Relaxed point defects in Ba2CdSeO6 (Fm-3m)

Each is one defect in a periodic cell, named by the atoms that it adds and removes. Nearby atoms may have rearranged, and its site needn't be the most stable one. Unless it was free, the lattice is the bulk crystal's, which may come from another functional.

O in place of one Se atom (Ba12Cd6O37Se5, charge -2, atomic moments summing to 1.8 μB), loosely relaxed in r2SCAN:
60
Lattice="8.1737 4.0869 -4.0869 4.0869 -8.1737 -4.0869 -4.0869 -4.0869 -8.1737" pbc="T T T"
Ba 6.23 -6.249 -14.406
O 2.227 -8.111 -12.266
Cd 4.117 -4.179 -12.28
O 6.313 -3.996 -12.302
O 4.288 -1.855 -12.272
O 5.84 -8.286 -12.176
Se 4.036 -8.213 -12.248
O 4.128 -6.384 -12.243
O 8.083 -5.859 -12.242
O 4.549 -0.456 -12.206
O 8.097 -4.032 -10.461
O 3.999 -8.179 -10.437
O -0.077 -4.098 -10.436
Ba 2.135 -1.883 -10.286
Ba 1.891 -10.304 -10.227
Ba 2.018 -6.117 -10.208
Ba 6.14 -6.1 -10.227
Ba 6.135 -2.006 -10.139
O 4.073 -0.003 -10.058
O -0.019 -8.143 -10.006
O 4.185 -4.023 -10.027
Cd 4.06 -8.176 -8.319
O 4.015 -5.857 -8.252
O 2.28 -3.973 -8.293
O 1.757 -8.184 -8.175
Se -0.049 -8.135 -8.183
O 8.203 -6.362 -8.164
O 0.014 -6.309 -8.196
O -2.221 -4.308 -8.151
Cd 0.1 -4.096 -8.171
Se 4.081 -4.067 -8.186
Cd 8.077 -4.079 -8.152
O 10.15 -4.059 -8.19
O 6.369 0.044 -8.176
Se 8.161 0.015 -8.17
O 5.915 -4.166 -8.107
O 4.183 -2.28 -8.134
O -0.146 -1.875 -8.127
O 8.134 -1.783 -8.118
Cd 4.089 0.03 -8.013
O 4.007 -4.108 -6.379
O 4.145 -8.161 -6.284
O 8.134 0.076 -6.318
Ba 5.995 -6.22 -6.092
Ba 2.016 -2.086 -6.149
Ba 6.161 -2.029 -6.118
Ba 6.223 2.224 -6.07
Ba 2.125 -6.261 -6.022
O 0.009 -4.12 -5.931
O 8.161 -4.131 -5.856
O 4.242 0.015 -5.893
O 2.324 0.007 -4.211
O 4.124 -6.092 -4.07
O 1.797 -4.083 -4.061
Cd 4.056 -3.992 -4.098
O 0.015 -2.274 -4.146
O 4.121 -1.805 -4.109
Se 4.117 0.032 -4.081
O 5.953 0.012 -3.983
Ba 2.003 -2.023 -2.126

O in place of one Se atom (Ba12Cd6O37Se5, charge -4), loosely relaxed in r2SCAN:
60
Lattice="8.1737 4.0869 -4.0869 4.0869 -8.1737 -4.0869 -4.0869 -4.0869 -8.1737" pbc="T T T"
Ba 6.311 -6.218 -14.379
O 4.125 -6.341 -12.447
Se 4.088 -8.159 -12.28
O 5.876 -8.167 -12.252
O 2.299 -8.113 -12.254
Cd 4.09 -4.161 -12.304
O 8.088 -5.842 -12.151
O 3.852 -1.937 -12.219
O 6.299 -3.983 -12.15
O 4.101 -7.915 -10.47
O 0.071 -3.935 -10.499
Ba 1.834 -10.412 -10.379
O 8.217 -3.976 -10.4
Ba 6.032 -1.863 -10.31
Ba 2.005 -6.111 -10.195
Ba 6.123 -6.056 -10.226
Ba 2.113 -1.967 -10.159
O 4.029 -4.121 -10.05
O 4.079 0.022 -9.999
O -0.111 -8.194 -9.947
Cd 4.065 -8.219 -8.409
O 8.27 -6.363 -8.41
O 5.903 -4.066 -8.252
O 1.77 -8.184 -8.228
Se -0.022 -8.121 -8.155
O 0.02 -6.343 -8.214
O 4.074 -5.855 -8.172
O 10.321 -4.297 -8.188
O -1.966 -4.124 -8.195
Cd 0.095 -4.079 -8.152
O 2.239 -4.071 -8.16
Se 4.087 -4.075 -8.192
Cd 8.082 -4.133 -8.174
O 4.073 -2.289 -8.239
O 6.423 -0.095 -8.129
O 8.268 -1.9 -8.014
O -0.015 -1.769 -8.002
Cd 4.115 0.045 -7.976
O 4.089 -8.22 -6.385
O 4.11 -4.027 -6.386
O 8.232 0.105 -6.34
Ba 6.179 -2.084 -6.17
Ba 6.248 2.138 -6.247
Ba 2.046 -2.094 -6.108
Ba 2.221 -6.251 -6.041
Ba 5.922 -6.327 -5.956
O 0.04 -4.281 -5.874
O 8.155 -4.238 -5.925
O 4.105 -0.229 -5.909
O -0.007 -2.335 -4.236
O 5.931 -0.076 -4.157
O 4.058 -6.043 -4.095
Se 0.048 -4.13 -4.088
O 1.829 -4.088 -4.088
Cd 4.084 -3.974 -4.055
O 2.336 0.045 -4.127
Se 4.126 0.019 -4.102
O 7.672 3.604 -4.085
O 4.064 -1.823 -3.949
Ba 1.942 -1.859 -1.965

O in place of one Se atom (Ba12Cd6O37Se5, charge -1, atomic moments summing to 0.9 μB), loosely relaxed in r2SCAN:
60
Lattice="8.1737 4.0869 -4.0869 4.0869 -8.1737 -4.0869 -4.0869 -4.0869 -8.1737" pbc="T T T"
Ba 6.231 -6.225 -14.398
Se 4.054 -8.209 -12.253
O 2.238 -8.132 -12.264
Cd 4.113 -4.18 -12.278
O 6.327 -4.024 -12.293
O 4.283 -1.847 -12.271
O 5.871 -8.265 -12.206
O 4.115 -6.385 -12.239
O 8.121 -5.878 -12.241
O 4.54 -0.454 -12.241
O 8.122 -4.057 -10.452
O 4.031 -8.192 -10.44
O -0.065 -4.096 -10.433
Ba 2.108 -1.916 -10.271
Ba 1.895 -10.281 -10.248
Ba 2.03 -6.114 -10.206
Ba 6.138 -6.11 -10.234
Ba 6.143 -2.013 -10.144
O 4.097 -0.036 -10.143
O 0.006 -8.145 -9.986
O 4.166 -4.029 -10.022
Cd 4.062 -8.169 -8.284
O 2.282 -3.983 -8.271
O 1.792 -8.188 -8.159
Se -0.031 -8.142 -8.174
O 8.186 -6.351 -8.156
O 0.014 -6.316 -8.182
O 4.021 -5.884 -8.241
O -2.236 -4.305 -8.154
Cd 0.095 -4.098 -8.171
Se 4.082 -4.07 -8.186
Cd 8.085 -4.069 -8.152
O 10.179 -4.05 -8.202
O -0.108 -1.87 -8.156
O 6.349 0.066 -8.165
O 5.911 -4.162 -8.124
O 4.18 -2.266 -8.142
O 8.13 -1.773 -8.122
Cd 4.087 0.025 -8.057
O 4.033 -4.102 -6.385
O 8.138 0.086 -6.319
O 4.158 -8.205 -6.196
Ba 6.011 -6.188 -6.082
Ba 2.008 -2.075 -6.148
Ba 6.16 -2.016 -6.11
Ba 6.188 2.18 -6.081
Ba 2.117 -6.224 -6.029
O -0.019 -4.101 -5.924
O 8.164 -4.117 -5.868
O 4.166 0.019 -5.893
O 2.284 0.014 -4.166
O 4.081 -6.105 -4.086
Se -0.024 -4.057 -4.08
O 1.782 -4.071 -4.072
Cd 4.059 -4 -4.096
O -0.004 -2.245 -4.137
O 4.1 -1.799 -4.105
Se 4.1 0.035 -4.076
O 5.938 0.019 -4.015
Ba 2.029 -2.053 -2.114

O in place of one Se atom (Ba12Cd6O37Se5, charge -3, atomic moments summing to 0.9 μB), loosely relaxed in r2SCAN:
60
Lattice="8.1737 4.0869 -4.0869 4.0869 -8.1737 -4.0869 -4.0869 -4.0869 -8.1737" pbc="T T T"
Ba 6.291 -6.183 -14.365
O 4.128 -6.345 -12.38
Se 4.097 -8.162 -12.271
O 2.308 -8.126 -12.27
Cd 4.096 -4.165 -12.289
O 3.847 -1.874 -12.27
O 5.888 -8.168 -12.24
O 8.097 -5.862 -12.181
O 6.312 -3.993 -12.16
O 0.057 -3.983 -10.505
Ba 1.851 -10.399 -10.397
O 4.097 -8.004 -10.448
O 8.228 -4.018 -10.393
Ba 6.07 -1.882 -10.296
Ba 2.02 -6.131 -10.206
Ba 6.123 -6.078 -10.22
Ba 2.069 -2.003 -10.141
O 4.047 -0.012 -10.082
O 4.031 -4.09 -10.043
O -0.087 -8.177 -9.944
O 8.265 -6.344 -8.351
Cd 4.062 -8.21 -8.345
O 1.791 -8.206 -8.218
Se -0.004 -8.133 -8.153
O 0.038 -6.358 -8.178
O 4.064 -5.869 -8.195
O 10.388 -4.298 -8.186
O -1.958 -4.142 -8.195
Cd 0.102 -4.094 -8.151
O 2.248 -4.077 -8.171
Se 4.088 -4.077 -8.191
O 5.893 -4.077 -8.247
Cd 8.071 -4.118 -8.168
O 4.073 -2.288 -8.225
O -0.005 -1.779 -8.069
O 6.404 -0.076 -8.137
O 8.253 -1.88 -8.038
Cd 4.1 0.018 -8.04
O 4.1 -4.055 -6.397
O 4.053 -8.248 -6.296
O 8.204 0.094 -6.323
Ba 6.184 2.081 -6.269
Ba 6.169 -2.08 -6.159
Ba 2.037 -2.072 -6.107
Ba 5.943 -6.308 -5.953
Ba 2.201 -6.21 -6.05
O 0.038 -4.233 -5.863
O 8.192 -4.186 -5.934
O 4.104 -0.141 -5.925
O -0.025 -2.306 -4.201
O 5.938 -0.055 -4.156
O 4.043 -6.036 -4.099
Se 0.04 -4.107 -4.079
O 1.817 -4.069 -4.06
Cd 4.083 -3.97 -4.063
O 2.321 0.048 -4.124
Se 4.122 0.029 -4.109
O 7.696 3.625 -4.106
O 4.067 -1.813 -4.011
Ba 1.979 -1.884 -1.975

Ba in place of one O atom (Ba13Cd6O35Se6, charge +2), loosely relaxed in r2SCAN:
60
Lattice="8.1737 4.0869 -4.0869 4.0869 -8.1737 -4.0869 -4.0869 -4.0869 -8.1737" pbc="T T T"
Ba 6.143 -6.198 -14.308
O 4.292 -2.054 -12.362
O 2.2 -7.89 -12.309
O 4.281 -6.403 -12.286
Cd 4.074 -4.225 -12.283
O 3.555 -9.955 -12.196
O 5.751 -8.555 -12.21
Se 3.95 -8.138 -12.249
O 8.11 -5.989 -12.192
O 6.304 -4.197 -12.231
Se 8.092 -4.164 -12.206
Ba 2.327 -1.957 -10.795
O 3.969 -8.151 -10.43
O 8.097 -4.147 -10.39
O 0.096 -3.925 -10.398
O 4.162 0.022 -10.325
Ba 6.104 -6.19 -10.201
Ba 1.938 -6.148 -10.172
Ba 1.905 -10.142 -9.997
O -0.066 -8.273 -9.969
O 4.009 -4.154 -9.962
Ba 5.973 -2.266 -10.049
O 10.514 -4.021 -8.329
Cd 1.355 -2.598 -8.321
Cd 4.014 -8.171 -8.185
O -0.083 -6.467 -8.152
O 8.223 -6.317 -8.247
O 4.138 -5.949 -8.157
Ba -1.073 -4.288 -8.181
Se 4.012 -4.177 -8.156
Cd 8.145 -4.088 -8.168
O 3.761 -2.359 -8.191
O 8.112 -1.893 -8.244
Cd 3.972 -0.073 -8.153
O 6.292 -0.064 -8.21
Se 8.096 -0.086 -8.204
O 1.755 -8.233 -8.108
O 2.203 -4.42 -8.149
O 5.831 -4.018 -8.138
O 3.994 -4.098 -6.354
O 8.101 -0.12 -6.391
Ba 6.085 -5.965 -6.302
Ba 1.932 -6.134 -6.158
Ba 6.106 1.974 -6.213
Ba 6.06 -2.019 -6.14
O 4.272 -8.148 -6.027
O -0.03 -4.082 -5.915
O 8.153 -4.148 -5.902
O 4.027 -0.069 -5.875
Ba 2.107 -1.978 -5.654
Se 4.094 -8.034 -4.228
O 4.226 -6.256 -4.149
O 1.786 -4.189 -4.079
Cd 4.081 -4.085 -4.064
O -0.053 -2.306 -4.053
O 5.891 -0.036 -4.133
Se 4.09 0.036 -4.03
O 2.279 0.058 -3.964
O 4.047 -1.807 -3.924
Ba 1.888 -2.354 -2.132

Ba in place of one O atom (Ba13Cd6O35Se6, charge +4), loosely relaxed in r2SCAN:
60
Lattice="8.1737 4.0869 -4.0869 4.0869 -8.1737 -4.0869 -4.0869 -4.0869 -8.1737" pbc="T T T"
Ba 6.065 -6.164 -14.289
Se 3.959 -8.143 -12.259
O 2.19 -7.958 -12.322
O 4.223 -6.405 -12.291
Cd 4.057 -4.198 -12.263
O 6.263 -4.194 -12.275
O 4.326 -1.724 -12.327
O 3.619 -9.955 -12.228
O 5.8 -8.509 -12.238
O 8.084 -6.009 -12.242
Se 8.081 -4.173 -12.226
Ba 2.163 -1.993 -10.759
O 4.236 -0.009 -10.6
O 3.999 -8.174 -10.441
O 8.056 -4.18 -10.421
O 0.118 -3.927 -10.417
Ba 1.959 -6.175 -10.196
Ba 6.08 -6.212 -10.215
Ba 6.019 -2.266 -10.05
Ba 1.98 -10.097 -10.012
O -0.049 -8.282 -9.975
O 4.033 -4.135 -9.987
O 10.424 -4.04 -8.378
O 8.192 -6.318 -8.255
Se 12.118 -4.044 -8.268
O -0.111 -6.485 -8.157
O 4.15 -5.962 -8.172
O 2.219 -4.439 -8.2
Ba -1.043 -4.259 -8.211
Se 4.016 -4.184 -8.165
Cd 8.08 -4.083 -8.184
Cd 1.432 -2.571 -8.165
O 3.768 -2.337 -8.2
O 8.096 -1.869 -8.227
Cd 3.972 -0.084 -8.157
O 6.259 -0.051 -8.214
Se 8.082 -0.068 -8.184
O 1.756 -8.24 -8.094
Cd 4.022 -8.165 -8.118
O 5.811 -4.004 -8.129
O 3.957 -4.101 -6.354
O 8.078 -0.097 -6.368
Ba 6.112 -5.95 -6.303
Ba 1.881 -6.091 -6.191
Ba 6.014 1.934 -6.244
Ba 6.049 -2.026 -6.11
O -0.038 -4.055 -5.889
O 8.184 -4.148 -5.917
O 4.479 -8.169 -5.843
O 4.018 -0.067 -5.848
Ba 2.111 -1.958 -5.583
O 5.926 0.004 -4.151
O 4.352 -6.433 -4.129
Cd 4.087 -4.165 -4.078
O 1.787 -4.19 -4.047
O -0.058 -2.296 -4.005
Se 4.09 0.032 -4.025
O 4.082 -1.803 -3.922
O 2.264 0.041 -3.933
Ba 1.958 -2.369 -2.134

Ba in place of one O atom (Ba13Cd6O35Se6, charge +3, atomic moments summing to 0.8 μB), loosely relaxed in r2SCAN:
60
Lattice="8.1737 4.0869 -4.0869 4.0869 -8.1737 -4.0869 -4.0869 -4.0869 -8.1737" pbc="T T T"
Ba 6.097 -6.165 -14.307
Se 3.962 -8.131 -12.255
O 2.203 -7.914 -12.316
O 4.264 -6.394 -12.29
Cd 4.067 -4.183 -12.275
O 6.283 -4.183 -12.255
O 4.282 -1.866 -12.336
O 3.59 -9.947 -12.216
O 5.784 -8.534 -12.224
O 8.097 -6.004 -12.228
Se 8.088 -4.17 -12.216
Ba 2.201 -1.979 -10.752
O 4.166 -0.012 -10.467
O 3.99 -8.157 -10.436
O 8.077 -4.163 -10.407
O 0.104 -3.933 -10.404
Ba 1.956 -6.159 -10.188
Ba 6.103 -6.192 -10.208
Ba 1.959 -10.123 -10.012
O -0.053 -8.273 -9.97
O 4.023 -4.139 -9.979
Ba 6.006 -2.272 -10.038
O 8.204 -6.316 -8.252
O 10.45 -4.046 -8.34
O -0.096 -6.478 -8.152
O 4.148 -5.955 -8.17
O 2.219 -4.441 -8.174
Ba -1.084 -4.284 -8.194
Se 4.017 -4.177 -8.163
Cd 8.101 -4.087 -8.175
Cd 1.388 -2.594 -8.211
O 3.767 -2.346 -8.196
O 8.107 -1.878 -8.236
Cd 3.978 -0.08 -8.168
O 6.279 -0.056 -8.221
Se 8.091 -0.073 -8.204
O 1.758 -8.239 -8.105
Cd 4.024 -8.17 -8.149
O 5.82 -4.008 -8.133
O 3.977 -4.1 -6.356
O 8.095 -0.097 -6.382
Ba 6.098 -5.961 -6.298
Ba 1.924 -6.117 -6.169
Ba 6.051 1.947 -6.235
Ba 6.063 -2.013 -6.133
O 4.35 -8.181 -5.944
O -0.03 -4.076 -5.912
O 8.174 -4.145 -5.91
O 4.032 -0.066 -5.861
Ba 2.114 -1.963 -5.626
Se 4 -8.117 -4.179
O 4.28 -6.346 -4.122
O 1.791 -4.187 -4.064
Cd 4.091 -4.136 -4.073
O 5.916 -0.012 -4.139
O -0.051 -2.302 -4.033
O 2.279 0.046 -3.951
Se 4.096 0.036 -4.027
O 4.071 -1.805 -3.924
Ba 1.923 -2.364 -2.145

Cd in place of one O atom (Ba12Cd7O35Se6, charge +2), loosely relaxed in r2SCAN:
60
Lattice="8.1737 4.0869 -4.0869 4.0869 -8.1737 -4.0869 -4.0869 -4.0869 -8.1737" pbc="T T T"
Ba 6.089 -6.096 -14.269
O 2.273 -8.125 -12.261
Se 4.085 -8.128 -12.255
O 4.117 -6.315 -12.264
O 8.117 -5.869 -12.261
Cd 4.078 -4.087 -12.251
Se 8.109 -4.075 -12.263
O 6.312 -3.98 -12.277
O 5.911 -8.174 -12.247
O 4.22 -1.884 -12.241
O 4.076 -8.122 -10.433
O -0.1 -4.134 -10.417
O 8.135 -4.041 -10.435
O 4.122 0.024 -10.423
Ba 2.03 -10.134 -10.173
Ba 2.024 -6.124 -10.222
Ba 6.116 -6.148 -10.204
Ba 2.104 -2.028 -10.227
O -0.048 -8.152 -10.021
O 4.145 -4.122 -9.924
Ba 6.097 -2.266 -9.777
Cd 4.055 -8.159 -8.179
O 1.752 -8.108 -8.188
O -0.079 -6.234 -8.212
Cd -1.922 -5.076 -8.185
O 2.327 -4.172 -8.174
O 10.424 -4.096 -8.196
Se 12.145 -3.995 -8.175
Cd 0.283 -3.86 -8.185
Cd 4.054 0.021 -8.159
Se 8.098 -0.04 -8.231
O 8.18 -6.342 -8.127
O 4.123 -5.94 -8.121
Se 4.097 -4.147 -8.109
Cd 8.182 -4.125 -8.139
O 4.066 -2.303 -8.097
O 8.159 -1.862 -8.148
O -0.056 -1.77 -8.15
O 6.287 -0.026 -8.146
O 5.93 -4.141 -8.034
O 8.178 0.021 -6.418
O 4.05 -4.126 -6.319
Ba 1.983 -6.119 -6.174
Ba 6.16 -6.102 -6.159
Ba 2.078 -1.975 -6.151
Ba 6.121 2.019 -6.161
Ba 6.129 -2.025 -6.063
O -0.2 -4.181 -5.977
O 4.175 -8.2 -5.92
O 8.209 -4.071 -5.898
O 4.138 0.046 -5.899
O 1.767 -4.123 -4.256
O -0.064 -2.274 -4.198
O 4.122 -6.319 -4.088
Cd 4.12 -4.095 -4.116
O 4.106 -1.826 -4.148
O 2.262 -0.01 -4.141
Se 4.086 0.018 -4.086
O 5.906 0.028 -4.015
Ba 2.026 -2.25 -2.51

Cd in place of one O atom (Ba12Cd7O35Se6, charge +4), loosely relaxed in r2SCAN:
60
Lattice="8.1737 4.0869 -4.0869 4.0869 -8.1737 -4.0869 -4.0869 -4.0869 -8.1737" pbc="T T T"
Ba 6.044 -6.042 -14.269
O 5.912 -8.19 -12.317
O 2.275 -8.13 -12.261
Se 4.087 -8.133 -12.281
O 4.125 -6.32 -12.275
O 8.073 -5.868 -12.254
Se 8.159 -4.108 -12.263
O 6.312 -3.902 -12.321
Cd 4.043 -4.095 -12.233
O 4.048 -1.787 -12.01
O 4.114 -8.143 -10.479
O 8.109 -3.999 -10.467
O 4.322 0.114 -10.498
O -0.065 -4.144 -10.445
Ba 2.074 -10.098 -10.183
Ba 2.037 -6.11 -10.245
Ba 6.099 -6.119 -10.206
Ba 2.007 -2.088 -10.165
O -0.006 -8.15 -9.997
O 4.107 -4.105 -9.923
Ba 6.059 -2.172 -9.653
O 10.396 -4.081 -8.282
Cd 4.086 -8.139 -8.235
O 0.037 -6.21 -8.24
Cd -2.018 -5.726 -8.24
O 2.268 -4.096 -8.163
Cd 0.126 -3.949 -8.183
O -0.061 -1.816 -8.188
Se 8.102 -0.007 -8.212
O 1.789 -8.148 -8.144
O 8.201 -6.325 -8.121
O 4.024 -5.958 -8.13
O 5.887 -4.168 -8.054
Se 4.049 -4.144 -8.11
Cd 8.141 -4.117 -8.146
Se 12.061 -4.013 -8.078
O 4.061 -2.281 -8.056
O 8.14 -1.829 -8.081
Cd 4.033 0.03 -8.138
O 6.293 0.03 -8.095
O 8.224 0.115 -6.404
O 4.028 -4.144 -6.322
Ba 1.936 -6.064 -6.179
Ba 6.179 -6.073 -6.174
Ba 2.052 -1.986 -6.237
Ba 6.1 1.992 -6.147
O -0.219 -4.205 -5.958
Ba 6.125 -2.024 -6.038
O 8.185 -4.065 -5.913
O 4.126 0.105 -5.912
O 1.758 -4.131 -4.299
O -0.049 -2.235 -4.229
O 4.131 -1.796 -4.233
O 2.26 0.04 -4.168
O 4.074 -6.378 -4.131
Cd 4.147 -4.124 -4.135
Se 4.1 0.049 -4.114
O 5.91 0.04 -4.055
Ba 2.104 -2.176 -2.72
O 0.662 -0.154 -1.409

Cd in place of one O atom (Ba12Cd7O35Se6, charge +3, atomic moments summing to 0.8 μB), loosely relaxed in r2SCAN:
60
Lattice="8.1737 4.0869 -4.0869 4.0869 -8.1737 -4.0869 -4.0869 -4.0869 -8.1737" pbc="T T T"
Ba 6.068 -6.074 -14.274
O 5.918 -8.184 -12.27
O 2.279 -8.122 -12.263
Se 4.09 -8.131 -12.262
O 4.134 -6.315 -12.271
O 8.001 -5.843 -12.26
Se 8.137 -4.065 -12.265
O 6.313 -3.775 -12.301
Cd 4.081 -4.088 -12.243
O 4.149 -1.819 -12.193
O 4.201 0.025 -10.473
O 4.09 -8.128 -10.448
O -0.091 -4.139 -10.421
O 8.114 -4.017 -10.449
Ba 2.046 -10.128 -10.181
Ba 2.04 -6.115 -10.231
Ba 6.1 -6.141 -10.192
Ba 2.054 -2.053 -10.188
O -0.032 -8.15 -10.015
O 4.131 -4.107 -9.92
Ba 6.072 -2.222 -9.672
O 1.774 -8.197 -8.163
Cd 4.062 -8.15 -8.184
O 0.1 -6.244 -8.226
Cd -1.904 -5.446 -8.204
O 2.289 -4.111 -8.174
O 10.402 -4.058 -8.209
Se 12.102 -4.025 -8.162
Cd 0.194 -3.9 -8.175
O -0.049 -1.789 -8.162
Cd 4.044 0.042 -8.153
Se 8.096 -0.031 -8.223
O 8.196 -6.337 -8.122
O 4.058 -5.94 -8.124
Se 4.062 -4.142 -8.099
Cd 8.158 -4.124 -8.14
O 4.064 -2.287 -8.063
O 8.14 -1.851 -8.098
O 6.282 0.014 -8.12
O 5.902 -4.163 -8.026
O 8.195 0.069 -6.413
O 4.022 -4.134 -6.31
Ba 1.973 -6.101 -6.178
Ba 6.166 -6.102 -6.161
Ba 2.076 -1.977 -6.19
Ba 6.103 2.011 -6.162
O -0.213 -4.227 -5.969
Ba 6.122 -2.023 -6.047
O 8.208 -4.071 -5.9
O 4.143 0.072 -5.902
O 4.3 -8.254 -5.838
O 1.767 -4.146 -4.271
O -0.045 -2.271 -4.236
O 4.119 -1.812 -4.18
O 2.261 0.017 -4.159
O 4.202 -6.376 -4.107
Cd 4.139 -4.116 -4.117
Se 4.094 0.03 -4.097
O 5.916 0.033 -4.019
Ba 2.054 -2.21 -2.628

Cd in place of one Se atom (Ba12Cd7O36Se5, charge -4), loosely relaxed in r2SCAN:
60
Lattice="8.1737 4.0869 -4.0869 4.0869 -8.1737 -4.0869 -4.0869 -4.0869 -8.1737" pbc="T T T"
Ba 6.225 -6.197 -14.393
Se 4.089 -8.167 -12.252
Cd 4.102 -4.205 -12.279
O 6.37 -4.081 -12.255
O 4.066 -2.157 -12.262
O 5.883 -8.151 -12.206
O 2.295 -8.113 -12.23
O 4.107 -6.334 -12.221
O 8.17 -5.886 -12.241
O 0.004 -4.118 -10.481
O 4.076 -8.128 -10.42
O 8.158 -4.078 -10.446
Ba 1.951 -10.306 -10.272
Ba 2.137 -1.941 -10.311
Ba 6.072 -1.944 -10.309
Ba 2.026 -6.138 -10.189
Ba 6.15 -6.108 -10.22
O 4.071 0.002 -10.102
O -0.004 -8.153 -9.971
O 4.091 -4.094 -9.97
Cd 4.073 -8.193 -8.291
Se 0.001 -8.166 -8.163
O 1.806 -8.176 -8.175
O 0.023 -6.361 -8.162
O 8.179 -6.394 -8.207
O 4.079 -5.884 -8.174
Cd -4.085 -4.087 -8.171
O -1.922 -4.077 -8.186
Cd 0.127 -4.083 -8.176
O 2.26 -4.08 -8.176
Se 4.088 -4.087 -8.173
O 5.915 -4.095 -8.169
Cd 8.049 -4.089 -8.169
O 10.1 -4.098 -8.157
O 4.096 -2.29 -8.171
O 8.153 -1.812 -8.182
O 6.37 0.004 -8.171
O -0.004 -1.779 -8.136
Cd 4.103 0.02 -8.055
O 4.083 -4.08 -6.375
O 8.18 -0.02 -6.374
O 4.106 -8.177 -6.24
Ba 6.148 -2.037 -6.158
Ba 2.027 -2.065 -6.125
Ba 6.224 2.135 -6.073
Ba 2.104 -6.233 -6.031
Ba 6.04 -6.232 -6.032
O 0.018 -4.095 -5.899
O 8.171 -4.057 -5.864
O 4.101 -0.043 -5.925
O 4.112 -6.017 -4.081
Se 0 -4.095 -4.094
O 1.806 -4.093 -4.09
Cd 4.074 -3.966 -4.066
O 0.007 -2.288 -4.105
O 4.071 -1.838 -4.126
O 5.882 -0.058 -4.115
O 2.293 -0.023 -4.14
Se 4.087 -0.007 -4.093
Ba 1.952 -1.977 -1.954

Cd in place of one Se atom (Ba12Cd7O36Se5, charge -3, atomic moments summing to 0.9 μB), relaxed in r2SCAN:
60
Lattice="8.1737 4.0869 -4.0869 4.0869 -8.1737 -4.0869 -4.0869 -4.0869 -8.1737" pbc="T T T"
Ba 6.215 -6.162 -14.357
Se 4.087 -8.175 -12.26
O 2.292 -8.12 -12.253
Cd 4.1 -4.208 -12.281
O 4.057 -2.154 -12.265
O 5.881 -8.176 -12.213
O 4.113 -6.345 -12.237
O 8.171 -5.877 -12.229
O 6.369 -4.074 -12.241
O -0.005 -4.103 -10.46
O 4.068 -8.141 -10.431
O 8.169 -4.066 -10.428
Ba 2.122 -1.983 -10.274
Ba 6.076 -1.985 -10.271
Ba 1.961 -10.275 -10.244
Ba 2.026 -6.131 -10.189
Ba 6.15 -6.102 -10.219
O 4.064 0.003 -10.098
O -0.006 -8.141 -9.965
O 4.091 -4.096 -9.974
Cd 4.075 -8.196 -8.298
Se 0 -8.158 -8.157
O 1.804 -8.162 -8.171
O 8.19 -6.373 -8.196
O 0.013 -6.341 -8.155
O 4.08 -5.886 -8.179
Cd -4.085 -4.087 -8.172
O -1.98 -4.093 -8.173
Cd 0.104 -4.081 -8.176
O 2.258 -4.075 -8.177
Se 4.088 -4.087 -8.173
O 5.918 -4.098 -8.167
Cd 8.073 -4.092 -8.168
O 10.156 -4.081 -8.172
O 4.097 -2.288 -8.165
O 8.163 -1.833 -8.19
O 6.373 -0.012 -8.174
O -0.016 -1.8 -8.148
Cd 4.101 0.022 -8.047
O 4.085 -4.077 -6.371
O 8.183 -0.032 -6.379
O 4.112 -8.176 -6.247
Ba 6.151 -2.041 -6.156
Ba 2.1 -6.189 -6.074
Ba 6.054 -6.191 -6.07
Ba 2.026 -2.071 -6.127
Ba 6.216 2.102 -6.101
O 0.008 -4.108 -5.916
O 8.181 -4.072 -5.885
O 4.108 -0.031 -5.914
O 4.12 -6.019 -4.079
Se 0.003 -4.103 -4.1
O 1.807 -4.099 -4.104
Cd 4.076 -3.965 -4.064
O 0.005 -2.296 -4.116
O 4.064 -1.828 -4.109
O 5.884 -0.052 -4.091
O 2.295 0.001 -4.132
Se 4.089 0.002 -4.084
Ba 1.961 -2.011 -1.987

Se in place of one O atom (Ba12Cd6O35Se7, charge +2), loosely relaxed in r2SCAN:
60
Lattice="8.1737 4.0869 -4.0869 4.0869 -8.1737 -4.0869 -4.0869 -4.0869 -8.1737" pbc="T T T"
Ba 6.015 -6.054 -14.2
O 2.255 -8.239 -12.271
Se 4.076 -8.21 -12.254
O 8.239 -5.935 -12.263
Se 8.166 -4.108 -12.262
O 5.896 -8.225 -12.23
O 4.061 -6.389 -12.238
O 6.362 -4.187 -12.228
Cd 4.129 -4.082 -12.242
O 4.659 -1.753 -12.243
O 0.037 -4.099 -10.464
O 3.76 0.109 -10.496
O 4.06 -8.22 -10.438
O 8.206 -4.114 -10.439
Ba 2.085 -6.154 -10.249
Ba 6.141 -6.189 -10.219
Ba 2.042 -2.068 -10.187
Ba 2.069 -10.137 -10.114
O -0.014 -8.203 -10.004
O 4.15 -4.113 -9.979
Ba 6.228 -2.265 -9.969
Cd 4.1 -8.167 -8.158
O 1.82 -8.112 -8.205
O -0.098 -6.365 -8.178
O 8.161 -6.354 -8.168
O 4.102 -5.933 -8.173
O 10.291 -4.307 -8.245
Cd 0.241 -4.096 -8.215
O 2.33 -4.105 -8.203
Se 4.117 -4.119 -8.156
Se 11.89 -3.792 -8.177
O 4.121 -2.289 -8.158
O -0.035 -1.892 -8.176
Cd 4.079 -0.02 -8.201
O 6.35 -0.043 -8.204
Se -2.249 -4.454 -8.062
O 5.933 -4.155 -8.092
Cd 8.133 -4.11 -8.134
O 8.228 -1.833 -8.136
O 4.072 -4.115 -6.355
O 8.159 0.043 -6.355
Ba 1.957 -6.076 -6.218
Ba 6.161 -6.096 -6.212
Ba 6.106 2.001 -6.202
Ba 2.057 -2.025 -6.132
Ba 6.15 -2.026 -6.106
O 0.005 -4.1 -5.914
O 8.187 -4.127 -5.89
O 4.129 0.013 -5.912
O 3.911 -8.064 -5.848
O 3.741 -6.195 -4.088
Se 0 -4.084 -4.109
O 1.815 -4.072 -4.126
Cd 4.111 -4.021 -4.119
O -0.034 -2.246 -4.113
O 4.191 -1.801 -4.122
O 2.289 -0.047 -4.097
Se 4.125 0.019 -4.097
O 5.981 0.082 -4.092
Ba 2.129 -2.189 -2.276
